Relaxed structures from a DFT study of an N vacancy near the interface of Si3N4 on the polar faces of GaN

They can include metastable forms and reference structures, such as a clean host or a free molecule. Learned potentials proposed many of the starting structures, and made any amorphous part.

A periodic cell (Ga150H42N291Si100, charge -1), relaxed in HSE06:
583
Lattice="11.0371 11.4701 0 -11.9201 11.4701 0 -0.2932 -0.2245 23.9293" pbc="T T T"
H -4.225 10.315 0.03
N -1.295 1.247 0.435
N -1.747 12.703 0.448
N 0.046 6.638 0.541
N -0.389 18.097 0.527
N -2.283 4.411 0.685
N -2.724 15.876 0.684
N 0.781 3.581 0.834
N -0.922 9.641 0.8
N -7.162 11.095 0.781
N 4.32 11.075 0.79
N 6.56 13.443 0.817
N -4.922 13.452 0.829
N -8.067 14.195 0.842
N 3.409 14.175 0.847
N 0.333 15.036 0.835
N -5.781 16.467 0.772
N 5.702 16.452 0.767
N 1.743 20.328 0.836
N -1.356 21.115 0.772
N 3.093 5.798 0.909
N -3.161 7.363 0.934
N -6.2 8.081 0.904
N 5.293 8.09 0.875
N 2.204 8.866 0.873
N -10.215 11.912 0.857
N 1.263 11.902 0.869
N 2.631 17.239 0.884
N -3.57 18.806 0.876
N -4.051 10.412 1.018
N 7.451 10.46 0.962
Ga -2.234 10.975 1.329
Ga 9.265 10.989 1.31
Ga -3.172 13.976 1.263
Ga 8.306 13.974 1.257
Ga -1.757 19.316 1.332
Ga 0.425 1.694 1.361
Ga -0.514 4.882 1.42
Ga 1.799 7.039 1.385
Ga -1.331 7.845 1.361
Ga 7.059 8.644 1.429
Ga -10.617 10.19 1.391
Ga 0.863 10.181 1.414
Ga -0.023 13.149 1.367
Ga 5.259 14.645 1.42
Ga -6.219 14.668 1.432
Ga -0.957 16.346 1.415
Ga 4.325 17.732 1.423
Ga 1.358 18.498 1.364
Ga 2.604 4.103 1.476
Ga -3.621 5.566 1.462
Ga 4.783 6.303 1.471
Ga -7.547 9.344 1.499
Ga -5.38 11.755 1.461
Ga 6.094 11.751 1.468
Ga -8.529 12.384 1.462
Ga 2.954 12.357 1.476
Ga 2.154 15.547 1.474
Ga -4.063 17.036 1.463
Ga -4.467 8.622 1.568
Ga 3.965 9.323 1.556
N 0.377 1.76 3.335
N -2.675 2.507 3.272
N -0.509 4.837 3.339
N -1.371 7.85 3.32
N 7.148 8.658 3.304
N -2.252 10.943 3.306
N 9.271 10.965 3.276
N -0.078 13.208 3.344
N -3.115 13.984 3.277
N -0.942 16.302 3.336
N 1.277 18.557 3.35
N -1.756 19.32 3.284
N 2.585 4.022 3.412
N -3.599 5.553 3.382
N 4.844 6.399 3.444
N 1.689 7.093 3.36
N -7.553 9.372 3.416
N 0.829 10.117 3.378
N -5.38 11.685 3.412
N 6.096 11.662 3.408
N -8.429 12.435 3.41
N 3.055 12.389 3.429
N 5.217 14.727 3.378
N -6.259 14.772 3.391
N 2.141 15.458 3.416
N -4.037 17.028 3.377
N 4.387 17.787 3.391
N 0.402 21.602 3.361
N -4.47 8.622 3.471
N 3.971 9.319 3.477
Ga -1.364 1.252 3.991
Ga 0.818 3.526 4.004
Ga -2.263 4.268 3.985
Ga 3.044 5.837 4.001
Ga -0.05 6.604 4.027
Ga -3.125 7.338 4.024
Ga 2.149 8.853 4.048
Ga -0.939 9.648 3.988
Ga -4.019 10.44 4.015
Ga 7.504 10.441 3.963
Ga -10.223 11.933 3.986
Ga 1.251 11.912 3.999
Ga -1.824 12.713 3.999
Ga -4.908 13.495 3.969
Ga 6.575 13.457 3.966
Ga -8.011 14.226 4.04
Ga 3.469 14.18 4.04
Ga 0.367 14.976 4.002
Ga -2.707 15.751 3.986
Ga 5.667 16.494 4.027
Ga 2.597 17.266 3.984
Ga -0.468 18.07 4.012
Ga -3.52 18.821 3.969
Ga 1.697 20.332 4.021
Ga -1.364 21.123 3.962
Ga -6.242 8.085 4.063
Ga 4.363 11.108 4.106
Ga -7.127 11.168 4.062
Ga -5.824 16.557 4.065
Ga 5.458 8.151 4.201
N -2.283 4.262 5.936
N 2.934 5.769 5.947
N -0.987 9.652 5.945
N 7.501 10.449 5.914
N 6.55 13.431 5.935
N -4.935 13.503 5.941
N -2.723 15.759 5.935
N 2.589 17.254 5.949
N -3.512 18.806 5.91
N -1.369 21.12 5.921
N -1.378 1.228 5.952
N 0.789 3.5 5.957
N -0.116 6.569 5.969
N -3.157 7.343 5.964
N -6.255 8.092 5.996
N -9.337 8.868 5.97
N 2.032 8.861 5.978
N -4.044 10.431 5.967
N 4.339 11.008 6.045
N -7.137 11.164 6.004
N -10.225 11.931 5.96
N 1.237 11.92 5.971
N -1.838 12.703 5.963
N -8.023 14.222 5.988
N 3.46 14.163 5.99
N 0.362 14.978 5.956
N 5.667 16.488 5.968
N -5.883 16.63 6.004
N -0.484 18.048 5.956
Ga 6.938 8.602 6.317
Ga -4.068 17.062 6.549
Ga 0.377 1.727 6.622
Ga 2.554 4.014 6.607
Ga -0.519 4.775 6.594
Ga -3.604 5.546 6.567
Ga 1.661 7.07 6.598
Ga -1.398 7.879 6.607
Ga -4.484 8.634 6.581
Ga -7.581 9.374 6.614
Ga -10.658 10.151 6.611
Ga 0.777 10.15 6.629
Ga -2.282 10.922 6.616
Ga 9.23 10.907 6.594
Ga 6.107 11.624 6.584
Ga -5.372 11.71 6.601
Ga -8.471 12.445 6.625
Ga 3.02 12.355 6.628
Ga -0.064 13.2 6.626
Ga 8.308 13.943 6.58
Ga -3.168 13.981 6.587
Ga 5.226 14.691 6.595
Ga -6.271 14.795 6.598
Ga 2.139 15.467 6.598
Ga -0.949 16.264 6.584
Ga 4.344 17.761 6.602
Ga 1.283 18.544 6.591
Ga -1.8 19.351 6.584
Ga 4.602 6.523 6.663
Ga 3.857 9.085 6.679
N 6.936 8.606 8.379
N -2.732 2.488 8.536
N -0.504 4.781 8.55
N -3.61 5.561 8.506
N -6.696 6.285 8.55
N 1.688 7.079 8.549
N -4.492 8.629 8.526
N -3.17 13.972 8.541
N -6.265 14.709 8.549
N 5.218 14.699 8.547
N -0.935 16.261 8.538
N -4.053 17.035 8.491
N 1.271 18.555 8.534
N -1.822 19.373 8.536
N 0.376 1.717 8.598
N 2.555 4.008 8.57
N 4.756 6.262 8.617
N -1.389 7.902 8.56
N -7.59 9.356 8.555
N 3.85 9.36 8.626
N -10.665 10.144 8.585
N 0.79 10.147 8.605
N -2.281 10.913 8.578
N 9.203 10.896 8.558
N -5.382 11.67 8.564
N 6.092 11.655 8.551
N -8.481 12.436 8.582
N 2.992 12.429 8.583
N -0.062 13.197 8.601
N 2.131 15.484 8.557
Ga -2.288 4.289 9.129
Ga -0.077 6.593 9.146
Ga -3.159 7.35 9.125
Ga -6.252 8.079 9.143
Ga 5.209 8.073 9.13
Ga 7.415 10.357 9.122
Ga -2.727 15.781 9.118
Ga -0.508 18.072 9.128
Ga -3.627 18.842 9.059
Ga -1.407 1.214 9.185
Ga 0.816 3.504 9.244
Ga -5.36 5.008 9.158
Ga 2.984 5.79 9.221
Ga -9.351 8.856 9.216
Ga 2.1 8.851 9.241
Ga -4.05 10.401 9.191
Ga -7.167 11.143 9.178
Ga 4.305 11.132 9.175
Ga -1.844 12.702 9.193
Ga 6.542 13.431 9.18
Ga -4.938 13.457 9.184
Ga -8.033 14.224 9.219
Ga 3.447 14.209 9.21
Ga 0.384 14.984 9.234
Ga -5.806 16.49 9.154
Ga 2.565 17.264 9.196
Ga -0.953 9.679 9.289
Ga -10.221 11.908 9.278
Ga 1.255 11.906 9.286
Ga -1.382 21.142 9.265
N -3.147 7.371 11.042
N -2.727 15.81 11.046
N -3.593 18.852 10.995
N -1.426 1.236 11.128
N -2.292 4.332 11.056
N -5.346 4.977 11.111
N -0.077 6.628 11.069
N -6.24 8.041 11.081
N 5.242 8.042 11.08
N 7.417 10.377 11.119
N -7.205 11.088 11.116
N 4.27 11.092 11.12
N -1.865 12.713 11.136
N -5.781 16.446 11.115
N 2.557 17.27 11.144
N -0.509 18.103 11.05
N 0.816 3.52 11.244
N 2.985 5.796 11.167
N -9.34 8.829 11.176
N 2.122 8.824 11.199
N -4.06 10.391 11.164
N -4.935 13.429 11.156
N 6.544 13.422 11.152
N -8.032 14.223 11.177
N 3.446 14.222 11.17
N 0.382 14.998 11.233
N -0.94 9.739 11.327
N -10.211 11.892 11.261
N 1.268 11.895 11.272
N -1.373 21.205 11.303
Ga -0.966 16.336 11.641
Ga -2.715 2.555 11.695
Ga -0.53 4.859 11.655
Ga -3.616 5.615 11.718
Ga -6.688 6.244 11.707
Ga 4.79 6.244 11.697
Ga -1.4 7.892 11.738
Ga -4.489 8.582 11.708
Ga 6.988 8.579 11.694
Ga -7.556 9.276 11.745
Ga 3.919 9.274 11.731
Ga -5.452 11.628 11.718
Ga 6.031 11.612 11.702
Ga -3.155 14.036 11.692
Ga -4.054 17.098 11.696
Ga -1.847 19.361 11.708
Ga 0.34 1.703 11.844
Ga 1.658 7.045 11.829
Ga 9.113 10.987 11.827
Ga -0.096 13.183 11.844
Ga -6.26 14.686 11.773
Ga 5.218 14.677 11.768
Ga 1.224 18.519 11.809
Ga 2.593 4.046 11.929
Ga -2.361 11.001 11.862
Ga -8.438 12.429 11.861
Ga 3.046 12.428 11.861
Ga 2.158 15.519 11.918
Ga -10.561 10.099 11.998
Ga 0.916 10.102 12.014
H 0.199 1.511 13.389
H -8.18 12.577 13.447
H -0.24 12.997 13.39
N -2.538 2.944 13.549
N 5.667 11.468 13.542
H 3.326 12.593 13.451
N -2.979 14.418 13.547
N -0.69 5.191 13.592
N -3.401 5.764 13.635
N -6.468 6.088 13.605
N 5.011 6.086 13.601
N -1.494 7.807 13.636
N -4.503 8.268 13.599
N 6.977 8.271 13.589
N -5.817 11.48 13.555
N -1.126 16.665 13.578
N -3.836 17.242 13.617
N -1.933 19.28 13.612
N -7.427 8.668 13.743
N 4.048 8.664 13.741
N 0.951 18.597 13.735
N 2.943 4.268 13.808
N 1.387 7.125 13.753
N 2.506 15.738 13.798
N -2.9 11.468 13.941
N 8.577 11.464 13.93
N -6.351 14.592 13.878
N 5.131 14.592 13.868
H -0.022 4.529 14.011
N -9.917 9.808 13.959
N 1.56 9.809 13.968
H -0.459 16.003 13.999
Si -2.33 4.563 14.08
H -7.22 9.601 14.125
H 4.257 9.6 14.117
H -5.381 14.847 14.092
H 6.101 14.841 14.087
Si -2.768 16.041 14.067
Si -3.525 18.88 14.14
Si -3.087 7.404 14.154
Si -5.991 7.596 14.195
Si 5.487 7.597 14.186
Si -0.23 6.828 14.27
Si -0.669 18.303 14.251
Si -7.374 16.109 14.36
Si 4.109 16.103 14.357
H 0.452 2.652 14.466
Si 2.376 8.332 14.483
H -2.161 10.973 14.488
H 9.319 10.967 14.469
H 0.011 14.126 14.457
Si 1.934 19.802 14.479
Si -4.522 11.18 14.626
Si 6.957 11.174 14.616
Si -6.316 12.805 14.587
Si 5.156 12.794 14.569
Si -3.083 13.186 14.712
Si 8.393 13.177 14.708
N 0.553 3.392 15.164
N 0.113 14.867 15.153
Si 2.174 3.904 15.278
Si -10.58 10.594 15.253
Si 0.896 10.593 15.261
N -4.661 12.844 15.29
N 6.812 12.837 15.279
Si 1.735 15.375 15.269
N -10.394 12.27 15.511
N 1.081 12.27 15.514
N -2.277 4.317 15.747
N -0.806 10.645 15.683
N -2.713 15.795 15.735
N -1.244 22.115 15.675
N 2.923 14.205 15.849
N -3.454 19.321 15.849
N -1.379 1.83 15.906
N -5.79 7.643 15.906
N 5.69 7.642 15.899
N -3.017 7.847 15.862
N -4.892 10.171 15.929
N 6.588 10.169 15.923
N -7.261 11.934 15.909
N 4.216 11.929 15.899
N -1.817 13.306 15.906
N -8.554 14.207 15.855
N -0.399 6.777 16.019
N -0.834 18.252 16.004
N -7.222 16.297 16.091
N 4.26 16.292 16.09
Si -0.868 3.454 16.174
N -8.677 8.037 16.171
N 2.802 8.036 16.174
Si -1.306 14.93 16.164
Si -0.098 0.801 16.278
Si -0.54 12.273 16.284
Si -8.897 12.645 16.285
Si 2.583 12.642 16.28
H -2.872 16.582 16.348
H -2.436 5.105 16.357
N 1.945 5.248 16.41
Si -4.446 8.583 16.439
Si 7.035 8.582 16.43
N 1.51 16.718 16.402
Si -1.678 7.577 16.902
Si -7.105 7.923 16.9
Si 4.377 7.924 16.897
N -10.189 10.025 16.894
N 1.287 10.023 16.901
Si -6.207 10.863 16.921
Si 5.273 10.862 16.913
Si -2.115 19.048 16.889
Si -7.388 14.808 16.986
Si 4.091 14.801 16.982
H -5.509 13.515 17.067
H 5.966 13.507 17.06
Si 0.051 17.218 17.145
Si 3.442 5.39 17.207
Si 0.488 5.745 17.157
Si 3.003 16.855 17.205
Si -0.364 10.196 17.302
Si -0.804 21.666 17.295
N -7.234 9.573 17.522
N 4.247 9.574 17.52
N -0.415 4.209 17.614
Si -8.968 9.16 17.596
Si 2.513 9.159 17.598
N -0.853 15.681 17.606
N -6.233 13.821 17.721
N 5.244 13.814 17.717
H -5.104 17.513 17.838
H -4.667 6.048 17.852
N -1.178 8.911 17.938
N -9.329 12.822 17.931
N 2.158 12.817 17.928
N -1.616 20.38 17.929
N -0.142 0.312 18
N -0.584 11.783 18.006
N -2.078 6.428 18.097
N 4.065 6.695 18.1
N 7.086 8.763 18.145
N -2.515 17.896 18.082
N 3.622 18.162 18.101
N 3.501 4.001 18.208
N -4.396 8.766 18.154
N -5.077 11.587 18.177
N 6.404 11.585 18.17
N 3.06 15.464 18.205
H -9.878 12.084 18.342
H 1.616 12.074 18.341
N 0.604 6.745 18.588
N 0.168 18.215 18.576
H -3.183 13.612 18.702
H 8.3 13.61 18.684
Si -3.547 5.989 18.806
Si -3.984 17.457 18.793
Si -4.11 10.359 18.879
Si 7.371 10.357 18.87
Si -9.237 14.195 18.944
Si 2.242 14.188 18.943
Si -1.852 15.357 19.047
N -1.824 2.206 19.122
Si -1.414 3.887 19.054
N -2.263 13.677 19.123
Si -6.019 12.748 19.156
Si 5.461 12.742 19.151
N -3.119 4.424 19.345
N -9.365 8.843 19.332
N 2.116 8.841 19.333
N -3.557 15.895 19.341
Si -1.107 0.682 19.419
Si -0.908 6.511 19.38
Si -1.549 12.153 19.424
Si -1.343 17.978 19.364
N -2.499 10.671 19.499
N 8.983 10.669 19.49
Si -1.368 9.295 19.638
Si -1.807 20.764 19.631
Si -4.973 8.122 19.72
Si 6.508 8.121 19.711
Si 4.282 6.274 19.821
Si 3.839 17.741 19.822
Si 1.607 7.263 19.935
Si 1.166 18.731 19.93
N 1.313 3.03 19.972
N -6.936 11.399 19.957
N 4.543 11.397 19.953
N 0.869 14.492 19.968
N -0.541 4.974 20.078
N -8.087 13.756 20.118
N 3.385 13.751 20.125
N -0.977 16.444 20.067
N -6.487 16.371 20.175
N 4.988 16.366 20.18
N -4.413 18.327 20.24
N 2.569 5.859 20.267
N -3.977 6.858 20.254
N -1.58 7.773 20.32
N -6.58 7.921 20.269
N 4.903 7.921 20.265
N -4.834 9.75 20.319
N 6.646 9.749 20.308
N 2.126 17.325 20.264
N -2.011 19.238 20.306
Si -4.363 4.04 20.443
N 5.963 13.944 20.363
N -5.512 13.95 20.366
Si -4.803 15.519 20.443
N -9.773 11.788 20.508
N 1.707 11.783 20.509
Si 1.133 4.658 20.613
N -0.02 9.887 20.582
Si -9.754 10.061 20.574
Si 1.727 10.057 20.576
Si 0.693 16.121 20.608
N -0.462 21.359 20.579
Si -6.69 9.738 20.804
Si 4.791 9.738 20.799
Si -8.139 12.197 20.806
Si 3.341 12.19 20.809
Si -7.014 14.833 20.761
Si 4.461 14.826 20.763
N -0.478 0.935 21.136
Si 1.14 1.601 21.057
H -0.376 10.7 21.098
N -0.921 12.4 21.141
Si 0.699 13.065 21.057
H -0.82 22.172 21.094
Si -2.781 7.371 21.474
N 0.701 7.361 21.544
H 0.155 8.22 21.494
Si -3.214 18.838 21.456
N 0.264 18.827 21.54
H -0.285 19.684 21.492
N -8.331 9.887 21.669
N 3.15 9.881 21.668
Si -4.21 10.09 21.918
Si 7.275 10.084 21.904
N 7.942 11.747 22.142
N -4.106 4.297 22.177
N -3.542 11.746 22.155
N -4.55 15.774 22.179
N 0.785 4.833 22.322
N -3.274 8.74 22.324
N 8.222 8.742 22.299
N 0.342 16.291 22.315
N -2.362 17.489 22.349
N -1.925 6.027 22.363
N -5.942 10.146 22.401
N 5.542 10.143 22.392
N -7.394 15.103 22.417
N 4.086 15.09 22.421
Si -1.66 1.26 22.506
N 1.686 2.304 22.539
N -1.345 3.037 22.521
H -4.345 12.293 22.482
H 7.134 12.294 22.455
N -7.838 12.408 22.479
N 3.642 12.394 22.484
Si -2.103 12.724 22.513
N 1.245 13.765 22.54
N -1.788 14.498 22.525
H -5.985 6.105 22.565
H 5.495 6.116 22.559
Si -0.157 6.237 22.649
Si -0.596 17.697 22.638
Si -2.498 4.396 22.841
Si -2.941 15.862 22.84
Si 5.353 16.181 22.947
Si 0.391 3.357 23.045
Si -7.417 10.829 22.961
Si 4.065 10.813 22.969
Si -0.051 14.817 23.044
Si -6.13 16.195 22.953
Si -8.482 13.877 23.053
Si 2.996 13.861 23.057
H -1.278 9.403 23.711
H 1.508 20.106 23.746
H -1.713 20.88 23.683
H -6.453 7.908 23.816
H 4.967 7.898 23.786
H 1.986 8.653 23.784
H -3.879 18.664 23.791
H -3.505 7.297 23.855
H 6.987 10.278 23.902
